Relaxed surfaces of NaNiC2 (Amm2)

Miller indices refer to the conventional cell with roughly a = 4.1 Å, b = 4.5 Å, c = 5.8 Å. A slab's termination, or an adsorbate's site, needn't be the most stable one. Unless it was free, the lattice is the bulk crystal's, which may come from another functional.

A (215) slab (22 C, 11 Na and 11 Ni atoms), relaxed in r2SCAN with the first 16 atoms held:
44
Lattice="5.3842 0 0 -0.7427 9.7709 0 0 0 25.0176" pbc="T T F"
C 1.46 7.261 10.6
C 2.004 6.105 10.881
Na 0.561 3.728 11.254
Ni 5.015 0.791 11.377
C 3.318 3.308 11.561
C 3.861 2.152 11.842
Na 1.676 9.545 12.215
Ni 0.746 6.608 12.338
C 4.433 9.125 12.522
C -0.408 7.969 12.803
Na 3.534 5.592 13.176
Ni 2.604 2.655 13.299
C 0.907 5.172 13.483
C 1.45 4.016 13.764
Na 0.007 1.639 14.137
Ni 3.719 8.473 14.26
C 1.549 8.911 7.062
Na 4.296 8.969 7.315
C 1.923 7.788 7.557
Na 0.167 5.149 7.896
Na 2.238 1.441 8.03
C 3.047 4.798 8.293
C 3.544 3.64 8.578
Ni 2.358 6.434 8.682
Ni 1.21 8.456 9.213
C -0.05 1.039 9.508
C 0.79 0.067 9.61
Ni 4.175 2.396 9.786
Ni 2.997 4.653 10.275
Na 4.155 7.678 10.473
C 2.744 1.208 14.471
C 3.297 0.057 14.712
Ni 0.126 4.497 15.224
Na 1.097 7.424 15.236
C 3.884 7.012 15.341
C 4.33 5.827 15.703
Ni 1.995 0.603 16.22
Na 2.934 3.482 16.205
C 0.273 3.051 16.319
C 0.84 1.948 16.573
Ni 3.269 6.658 17.063
C 1.497 8.956 17.331
Na 4.123 9.485 17.298
C 2.077 7.884 17.676

A (111) slab (24 C, 12 Na and 12 Ni atoms), relaxed in r2SCAN with the first 16 atoms held:
48
Lattice="6.0008 0 0 -2.6672 6.3892 0 0 0 29.2683" pbc="T T F"
C 1.821 0.973 12.684
C 3.488 4.167 12.684
C 0.846 0.566 13.456
C 2.513 3.76 13.456
Na 4.334 1.803 13.616
Na 0 4.998 13.616
Ni 1.334 2.431 13.947
Ni 3 5.625 13.947
C 0.154 2.776 15.322
C 1.821 5.97 15.322
C -0.821 2.369 16.093
C 0.846 5.563 16.093
Na 1 0.412 16.253
Na 2.667 3.606 16.253
Ni 4.001 1.039 16.584
Ni -0.333 4.234 16.584
C 0.855 0.098 7.008
Na 2.78 1.481 7.278
C 3.1 6.084 7.532
Na -1.094 4.397 8.223
C 0.898 2.843 8.372
C 1.483 3.95 8.374
Ni -0.202 1.356 8.48
Ni 1.803 5.731 8.776
C 4.624 1.696 9.779
C 0.61 5.418 10.072
C 4.034 2.06 10.892
Na 1.64 3.108 10.904
C -0.252 5.057 10.941
Na -2.62 6.308 11.095
Ni 2.966 0.581 11.265
Ni -1.396 3.716 11.368
C 2.827 1.415 17.952
C -1.51 4.597 17.951
C 1.843 1.028 18.731
C 3.509 4.21 18.726
Na -0.653 2.231 18.89
Na 1.017 5.429 18.888
Ni 2.336 2.861 19.205
Ni -1.987 6.054 19.196
C 5.533 0.015 20.599
C 1.185 3.206 20.605
Na 2.102 0.893 21.37
C 0.226 2.868 21.44
Na 3.769 4.086 21.369
C 1.903 6.059 21.427
Ni 5.217 1.443 21.862
Ni 0.882 4.645 21.858

A (311) slab (36 C, 18 Na and 18 Ni atoms), relaxed in r2SCAN with the first 24 atoms held:
72
Lattice="7.2066 0 0 -1.1208 11.256 0 0 0 25.3885" pbc="T T F"
C 2.726 3.507 11.149
C 6.329 3.507 11.149
C -0.066 2.549 11.514
C 3.538 2.549 11.514
Na 1.655 7.978 11.59
Na 5.258 7.978 11.59
Ni 1.659 1.938 11.746
Ni 5.262 1.938 11.746
C 1.899 0.229 12.396
C 5.502 0.229 12.396
Na 0.827 4.7 12.836
Na 4.43 4.7 12.836
C 1.589 10.527 12.76
C 5.193 10.527 12.76
Ni -0.289 9.916 12.993
Ni 3.314 9.916 12.993
C -0.05 8.207 13.642
C 3.554 8.207 13.642
C 0.762 7.249 14.007
C 4.365 7.249 14.007
Na 0 1.422 14.083
Na 3.603 1.422 14.083
Ni 2.486 6.638 14.239
Ni 6.09 6.638 14.239
C 0.092 1.516 7.506
C 6.535 2.534 7.46
C 3.936 0.397 7.878
Ni 5.672 0.492 7.864
Ni -0.309 11.137 7.94
C 2.695 0.002 7.955
Na 1.662 6.642 7.969
Na 5.36 6.561 7.993
C 5.253 10.11 8.35
C 1.182 9.98 8.473
C 5.137 8.91 8.863
Na 4.666 3.077 9.1
Ni -0.205 8.522 9.093
C 1.634 8.878 9.057
Na 0.864 3.243 9.246
Ni 3.406 8.4 9.167
C 3.493 6.692 9.787
C -0.062 6.814 9.811
C 0.732 5.837 10.182
C 4.391 5.82 10.2
Ni 2.479 5.22 10.415
Na -0.003 0.043 10.534
Ni 6.103 5.234 10.472
Na 2.534 11.242 10.458
C 2.716 4.944 14.967
C 6.319 4.946 14.968
Na 1.653 9.376 15.312
Na 5.258 9.375 15.312
C -0.067 4.011 15.389
C 3.537 4.01 15.388
Ni 1.668 3.377 15.611
Ni 5.272 3.378 15.612
C 1.867 1.601 16.174
C 5.468 1.6 16.174
C 2.654 0.582 16.442
C 6.258 0.583 16.438
Na 0.781 6.278 16.441
Na 4.384 6.278 16.441
Ni -0.315 11.237 16.653
Ni 3.289 11.238 16.656
C -0.058 9.547 17.302
C 3.544 9.546 17.302
Na 0.011 2.561 17.611
Na 3.615 2.564 17.611
C 0.669 8.561 17.765
C 4.271 8.56 17.763
Ni 2.398 8.206 18.08
Ni 6.001 8.208 18.079

A (100) slab (16 C, 8 Na and 8 Ni atoms), relaxed in r2SCAN:
32
Lattice="4.4726 0 0 0 5.6507 0 0 0 30.8227" pbc="T T F"
Na 0 5.63 7.726
C 1.581 1.16 9.345
C 2.892 1.16 9.345
Ni 0 2.131 9.384
Ni 2.236 4.923 9.417
C 0.652 3.995 9.484
C 3.82 3.995 9.484
Na 0 0.02 11.427
Na 2.236 2.812 11.396
C 1.582 1.173 13.408
C 2.89 1.173 13.408
Ni 0 2.122 13.413
C 0.654 3.998 13.416
C 3.819 3.998 13.416
Ni 2.236 4.945 13.413
Na 0 0.004 15.413
Na 2.236 2.829 15.41
C 1.582 1.173 17.407
C 2.89 1.173 17.407
Ni 0 2.12 17.41
C 0.654 3.998 17.414
C 3.818 3.998 17.414
Ni 2.236 4.947 17.41
Na 2.236 2.845 19.395
Na 0 5.637 19.427
C 1.584 1.17 21.338
C 2.888 1.17 21.338
Ni 0 2.098 21.405
Ni 2.236 4.956 21.439
C 0.655 3.985 21.478
C 3.817 3.985 21.478
Na 2.236 2.805 23.097

A (113) slab (14 C, 7 Na and 7 Ni atoms), relaxed in r2SCAN with the first 10 atoms held:
28
Lattice="5.3842 0 0 1.115 5.8963 0 0 0 25.2116" pbc="T T F"
C 3.318 3.94 10.966
Ni 5.015 1.427 11.195
C 3.861 2.845 11.432
Na 2.419 0.561 12.187
C 5.176 0.196 12.558
Ni 2.604 3.579 12.787
C 1.45 4.998 13.024
Na 5.391 2.713 13.78
C 2.764 2.349 14.151
Ni 5.577 5.732 14.38
C 3.54 5.054 7.306
Na 6.244 5.239 7.484
Na 2.403 1.611 7.927
C 3.912 4.019 7.975
C 5.422 1.484 9.303
Ni 4.318 2.915 9.378
Ni 3.078 4.958 9.442
C 0.823 0.506 9.606
Na 6.088 4.348 10.76
C 3.315 1.256 14.582
Na 2.957 4.821 15.474
C 5.747 4.449 15.676
Ni 2.015 1.966 16.002
C 0.807 3.34 16.225
Na 4.869 1.147 17.204
C 2.185 0.736 17.343
Ni 5.086 4.31 17.429
C 3.883 5.615 17.821

A (140) slab (40 C, 20 Na and 20 Ni atoms), relaxed in r2SCAN with the first 26 atoms held:
80
Lattice="8.7753 0 0 -3.6387 10.6997 0 0 0 25.7715" pbc="T T F"
Ni 1.026 1.098 11.27
Ni -0.794 6.448 11.27
C 5.445 0.617 11.718
C 3.625 5.967 11.718
Na 2.168 3.722 11.809
Na 0.349 9.072 11.809
C -0.356 4.613 11.9
C -2.175 9.963 11.9
Ni 4.673 2.339 12.347
Ni 2.854 7.689 12.347
C 0.317 1.858 12.794
C -1.502 7.208 12.794
Na 5.816 4.963 12.886
Na 3.997 10.313 12.886
C 5.112 0.504 12.977
C 3.292 5.854 12.977
Ni -0.454 3.58 13.424
Ni -2.273 8.929 13.424
C 3.965 3.098 13.871
C 2.146 8.448 13.871
Na 2.508 0.853 13.963
Na 0.689 6.203 13.963
C -0.016 1.744 14.054
C -1.835 7.094 14.054
Ni 3.194 4.82 14.501
Ni 1.374 10.17 14.501
C 4.296 6.675 7.515
C 5.6 1.538 7.611
Na 3.786 3.733 7.579
Na 1.691 9.452 7.586
Ni 6.589 2.892 8.546
Na -1.904 5.821 8.543
Ni 4.706 8.234 8.498
Na 8.617 0.445 8.583
C 6.024 0.961 8.691
C 1.706 2.784 8.749
C 4.348 6.187 8.708
C -0.115 8.238 8.792
Ni 0.032 3.631 9.199
Ni -1.845 8.983 9.184
Na 3.639 1.225 9.728
C 5.518 3.706 9.729
Na 1.9 6.662 9.672
C 3.672 9.047 9.712
C 1.212 2.185 9.79
C -0.592 7.587 9.809
Ni 4.397 5.171 10.224
Ni 2.556 10.551 10.175
C -0.351 4.71 10.588
C -2.149 10.081 10.59
C 4.917 3.356 10.839
C 3.065 8.78 10.85
Na 7.262 2.365 11.124
Na 5.427 7.723 11.096
Na 4.342 7.401 14.64
C -1.067 4.365 14.834
Na 6.316 2.153 14.907
C 1.819 8.413 15.144
C -3.049 9.533 15.055
C 3.729 2.913 15.153
Ni -0.072 0.634 15.557
Ni -1.912 6.782 15.845
C -1.291 5.069 15.904
Na 1.274 3.441 16.093
Ni 3.958 1.409 16.235
C 2.962 5.679 16.15
C 5.078 9.415 16.184
C 1.271 9.21 16.309
C 0.809 10.44 16.466
Ni 2.09 7.589 16.699
C -0.615 1.878 16.805
Na 5.038 4.423 17.044
C 3.477 6.403 17.094
Ni 4.52 7.951 17.237
Na -1.38 9.491 17.277
C -0.842 2.963 17.41
Na 3.148 10.658 17.609
Ni -1.059 4.76 17.674
C 6.133 7.289 17.713
C -1.713 6.47 17.984

A (211) slab (28 C, 14 Na and 14 Ni atoms), relaxed in r2SCAN with the first 20 atoms held:
56
Lattice="7.2066 0 0 -1.9483 8.0747 0 0 0 26.9829" pbc="T T F"
C -0.066 4.681 11.648
C 3.538 4.681 11.648
Ni 1.659 4.114 11.972
Ni 5.262 4.114 11.972
Na 0.827 7.01 12.623
Na 4.43 7.01 12.623
C 1.899 2.526 12.878
C 5.502 2.526 12.878
C 2.71 1.635 13.386
C 6.314 1.635 13.386
Ni 0.831 1.067 13.71
Ni 4.435 1.067 13.71
Na 0 3.964 14.36
Na 3.603 3.964 14.36
C -0.877 7.554 14.615
C 2.726 7.554 14.615
C -0.066 6.663 15.124
C 3.538 6.663 15.124
Ni 1.659 6.096 15.447
Ni 5.262 6.096 15.447
Na 0.289 0.133 7.432
C 2.849 3.98 7.624
C 3.676 3.022 7.787
C 6.309 2.304 8.335
Ni 2.185 2.037 8.442
C 0.354 2.374 8.376
Ni 4.585 1.596 8.5
Na 0.984 4.854 8.999
C 5.605 0.306 9.247
C 2.623 0.445 9.186
Na 4.477 4.929 9.226
C 4.471 7.556 9.775
C 0.689 7.432 9.934
Ni 2.485 7.117 10.14
Ni -1.053 7.016 10.172
Na 0.01 1.959 10.885
Na 3.606 2.032 11.063
C -0.926 5.483 11.105
C 2.689 5.548 11.132
Na 6.391 0.941 16.086
Na 2.753 0.951 16.103
C 1.872 4.507 16.374
C 5.474 4.526 16.426
C 2.688 3.595 16.839
C 6.263 3.651 17.015
Ni 4.412 3.031 17.215
Ni 0.828 3.105 17.275
Na 3.523 5.967 17.694
Na -0.032 6.053 17.664
C 4.672 1.391 18.04
C 1.05 1.488 18.134
C 5.413 0.436 18.559
C 1.772 0.518 18.643
Ni 7.141 0.059 18.903
Ni 3.506 0.175 18.945
Na 6.315 2.68 19.429

A (133) slab (40 C, 20 Na and 20 Ni atoms), relaxed in r2SCAN with the first 32 atoms held:
80
Lattice="7.2066 0 0 0.8275 12.5039 0 0 0 26.53" pbc="T T F"
Ni 1.659 6.128 11.265
Ni 5.262 6.128 11.265
C 3.538 10.152 11.761
C 7.141 10.152 11.761
C 1.899 1.776 11.898
C 5.502 1.776 11.898
Na 3.603 3.84 11.965
Na 7.206 3.84 11.965
Ni 1.659 9.969 12.388
Ni 5.262 9.969 12.388
C 2.71 1.488 12.883
C 6.314 1.488 12.883
C 1.899 5.616 13.02
C 5.502 5.616 13.02
Na 3.603 7.68 13.087
Na 7.206 7.68 13.087
Ni 0.831 1.305 13.51
Ni 4.435 1.305 13.51
C 2.71 5.328 14.005
C 6.314 5.328 14.005
C 1.899 9.456 14.142
C 5.502 9.456 14.142
Na 3.603 11.52 14.209
Na 7.206 11.52 14.209
Ni 0.831 5.145 14.632
Ni 4.435 5.145 14.632
C 2.71 9.168 15.127
C 6.314 9.168 15.127
C 1.071 0.792 15.265
C 4.674 0.792 15.265
Na 2.775 2.856 15.331
Na 6.379 2.856 15.331
C 7.447 12.055 7.011
Na 4.378 0.508 7.212
Na 0.77 1.518 7.452
C 1.155 11.485 7.692
C 2.831 2.802 7.956
C 3.829 10.966 8.557
C 5.077 10.95 8.563
Na 1.161 4.805 8.655
Na 4.675 4.835 8.674
C 3.711 2.497 8.827
Ni 6.893 10.969 8.827
Ni 2.102 10.824 9.119
Na 0.954 8.267 9.205
Na 4.603 8.553 9.452
C 6.461 2.664 9.593
C 2.711 6.537 9.592
C 6.309 6.513 9.584
C 0.498 2.617 9.693
Ni 2.242 2.295 10.075
Ni 4.81 2.212 10.242
C 3.599 6.327 10.503
C 7.191 6.312 10.507
C 7.102 10.397 10.481
C 2.812 10.317 10.71
Na 0.08 0.326 10.783
Na 4.529 12.292 10.761
Ni 0.848 9.023 15.716
Ni 4.449 9.017 15.695
Na 2.673 6.812 16.098
Na 6.279 6.812 16.099
C 1.801 0.438 16.3
C 5.427 0.447 16.285
C 1.043 4.819 16.43
C 4.651 4.816 16.428
Ni 3.539 0.359 16.783
Ni 7.146 0.358 16.817
C 1.029 8.359 17.438
C 4.631 8.353 17.422
C 1.767 4.777 17.523
C 5.37 4.78 17.525
Na 2.722 10.342 17.499
Na 6.319 10.342 17.499
Ni 3.51 5.013 18.014
Ni 7.113 5.024 18.015
C 1.764 7.814 18.381
C 5.364 7.826 18.374
Ni 3.503 7.352 18.676
Ni 7.104 7.364 18.684

A (112) slab (22 C, 11 Na and 11 Ni atoms), relaxed in r2SCAN with the first 16 atoms held:
44
Lattice="6.0008 0 0 0.6664 8.2156 0 0 0 25.7127" pbc="T T F"
C 3.488 1.12 11.086
Ni 4.667 2.537 11.124
C 1.513 5.678 11.512
Na 0 0 11.635
C 2.487 6.31 12.112
Ni 3.667 7.727 12.15
C 5.847 2.652 12.537
Na 5 5.19 12.661
C 0.821 3.285 13.137
Ni 2 4.702 13.175
C 4.846 7.842 13.563
Na 3.334 2.164 13.686
C 5.155 0.259 14.163
Ni 0.333 1.676 14.201
C 3.179 4.816 14.588
Na 2.333 7.354 14.711
Na 4.708 0.5 7.215
C 0.934 1.562 7.308
Na 6.103 3.963 7.516
C 2.045 1.791 7.905
C 5.891 6.421 8.179
C 0.791 7.19 8.69
Ni 1.377 0.295 8.997
Ni 3.265 1.975 9.248
Na 3.516 6.14 9.44
C 4.378 3.404 9.461
C 5.23 4.254 9.943
Ni 6.424 5.686 9.989
C 2.536 0.44 10.47
Na 1.496 3.196 10.699
C 4.134 5.502 15.141
Ni 5.324 6.906 15.262
C 1.503 1.715 15.596
Na 0.658 4.266 15.81
C 2.523 2.277 16.225
Ni 3.611 3.711 16.167
C 6.497 7.009 16.695
Na 4.974 1.293 16.909
Ni 1.795 0.709 17.092
C 1.504 7.419 17.461
C 4.754 3.817 17.572
Na 3.801 6.204 17.778
Ni 0.692 5.901 18.216
C 5.618 4.438 18.252

A (122) slab (28 C, 14 Na and 14 Ni atoms), relaxed in r2SCAN with the first 20 atoms held:
56
Lattice="7.2066 0 0 -2.7758 8.7362 0 0 0 25.9935" pbc="T T F"
Na 0 0 10.953
Na 3.603 0 10.953
C -0.066 6.286 11.561
C 3.538 6.286 11.561
C 1.899 1.625 12.228
C 5.502 1.625 12.228
Ni 1.659 6.023 12.159
Ni 5.262 6.023 12.159
Na 0 3.664 12.559
Na 3.603 3.664 12.559
C 2.71 1.214 13.167
C 6.314 1.214 13.167
Ni 0.831 0.951 13.765
Ni 4.435 0.951 13.765
C 1.899 5.289 13.834
C 5.502 5.289 13.834
Na 0 7.328 14.165
Na 3.603 7.328 14.165
C -0.893 4.878 14.773
C 2.71 4.878 14.773
C 3.851 8.684 7.07
Na 4.345 0.838 7.298
C -2.403 8.062 7.647
Na 0.706 1.883 7.773
C 2.826 2.938 8.394
C 0.31 7.475 8.521
C 1.555 7.456 8.533
Ni 3.369 7.35 8.721
Ni -1.429 7.277 8.985
Na 4.944 4.68 9.087
C 3.702 2.584 9.25
Na 1.365 5.032 9.204
C -0.74 2.774 10.041
C 0.502 2.73 10.152
C 3.48 6.555 10.289
Ni 2.233 2.358 10.484
C -0.773 6.606 10.533
Ni 4.818 2.252 10.637
Ni 0.837 4.655 15.286
Ni 4.437 4.668 15.295
C 1.024 0.195 15.458
C 4.604 0.194 15.462
Na 2.702 2.279 15.759
Na 6.309 2.28 15.759
C 2.603 8.531 16.446
C -1.016 8.518 16.465
C 1.027 3.955 16.993
C 4.623 3.971 17.001
Ni 0.718 8.468 16.967
Ni 4.324 8.467 16.98
Na -0.889 5.917 17.233
Na 2.705 5.92 17.236
C 1.8 3.538 17.965
C 5.407 3.541 17.96
Ni -0.078 3.274 18.414
Ni 3.528 3.282 18.414

A (302) slab (36 C, 18 Na and 18 Ni atoms), relaxed in r2SCAN with the first 30 atoms held:
72
Lattice="8.9452 0 0 -2.2363 9.3728 0 0 0 25.6738" pbc="T T F"
Na 0 0 10.924
Na 4.473 0 10.924
C -0.654 4.466 11.028
C 0.654 4.466 11.028
C 3.819 4.466 11.028
C 5.127 4.466 11.028
Ni 0 2.767 11.83
Ni 4.473 2.767 11.83
Na 0 6.817 12.13
Na 4.473 6.817 12.13
C 1.582 1.911 12.234
C 2.89 1.911 12.234
C 6.055 1.911 12.234
C 7.363 1.911 12.234
Ni 2.236 0.212 13.036
Ni 6.709 0.212 13.036
Na 2.236 4.262 13.336
Na 6.709 4.262 13.336
C -1.582 8.729 13.44
C 1.582 8.729 13.44
C 2.89 8.729 13.44
C 6.055 8.729 13.44
Ni 2.236 7.03 14.242
Ni 6.709 7.03 14.242
Na 0 1.707 14.542
Na 4.473 1.707 14.542
C -0.654 6.174 14.646
C 0.654 6.174 14.646
C 3.819 6.174 14.646
C 5.127 6.174 14.646
C 3.025 3.49 7.567
C 3.71 2.458 7.769
Na 1.342 5.274 7.797
Ni 4.474 0.866 8.184
C 7.46 0.004 8.303
C 6.278 0.492 8.32
C -0.657 9.304 8.298
C 2.822 0.24 8.374
Na 4.538 5.075 8.514
Ni 6.741 8.417 8.562
Ni -0.004 7.756 9.242
Ni 4.513 7.851 9.242
Na 6.643 2.557 9.75
C -1.561 6.884 9.701
C 6.028 6.886 9.681
Na 2.206 2.526 9.755
C 1.619 7.028 9.765
C 2.922 7.024 9.776
Ni 2.236 5.342 10.627
Ni 6.712 5.313 10.565
Ni 4.43 4.491 15.487
Ni 0.024 4.561 15.627
Na 4.485 8.53 15.645
Na 0.013 8.517 15.711
C 1.581 3.595 16.049
C 2.885 3.554 15.968
C 6.043 3.761 16.014
C 7.344 3.834 16.089
Ni 6.741 1.991 16.548
Ni 2.278 1.756 16.688
Na 2.296 5.974 16.829
C 5.222 1.004 16.901
C 8.277 1.015 16.851
Na 6.424 6.175 16.9
C 3.919 0.837 17.031
C 0.636 0.866 16.988
Ni 2.838 8.839 17.906
Na 0.03 3.087 18.031
Na 4.451 3.149 17.991
Ni 6.215 8.95 17.985
C 4.842 7.831 18.335
C 3.702 7.243 18.364

A (122) slab (28 C, 14 Na and 14 Ni atoms), relaxed in r2SCAN with the first 20 atoms held:
56
Lattice="7.2066 0 0 0.8275 8.7362 0 0 0 26.0621" pbc="T T F"
Na 3.603 3.664 11.022
Na 7.206 3.664 11.022
C 2.71 1.214 11.63
C 6.314 1.214 11.63
Ni 0.831 0.951 12.228
Ni 4.435 0.951 12.228
C 1.899 5.289 12.297
C 5.502 5.289 12.297
Na 3.603 7.328 12.628
Na 7.206 7.328 12.628
C 2.71 4.878 13.236
C 6.314 4.878 13.236
Ni 0.831 4.616 13.834
Ni 4.435 4.616 13.834
C 1.071 0.217 13.903
C 4.674 0.217 13.903
Na 2.775 2.256 14.234
Na 6.379 2.256 14.234
C 2.71 8.542 14.842
C 6.314 8.542 14.842
C 0.541 0.768 7.334
Ni 2.2 7.98 7.612
C 6.982 1.746 7.735
Na 4.552 5.093 7.761
Na 1.088 4.721 7.976
C 2.816 2.766 8.648
C 4.068 2.774 8.666
C 2.767 6.779 8.853
Ni 1.255 1.904 8.963
Ni 5.771 2.272 8.956
C 6.376 6.03 9.025
Na 3.599 0.161 9.286
Na 7.708 8.399 9.624
C 3.589 6.339 9.763
C 7.238 6.047 9.985
Ni 5.174 5.946 10.596
Ni 1.815 6.01 10.581
C 1.831 1.521 10.701
C 5.473 1.64 10.716
Na 2.443 6.162 15.384
C 4.739 3.805 15.456
Ni 4.445 8.175 15.505
Ni 0.818 8.461 15.478
C 1.147 4.012 15.57
Na 6.334 5.923 16.048
C 5.44 3.333 16.463
C 1.817 4.02 16.744
Ni 7.235 3.326 16.905
C 4.222 7.052 16.941
Ni 3.744 4.173 17.049
C 7.926 7.701 17.125
Na 5.372 0.814 17.318
C 3.715 6.02 17.532
Na 1.86 0.2 17.676
Ni 2.009 5.377 18.017
C 0.879 6.809 18.005
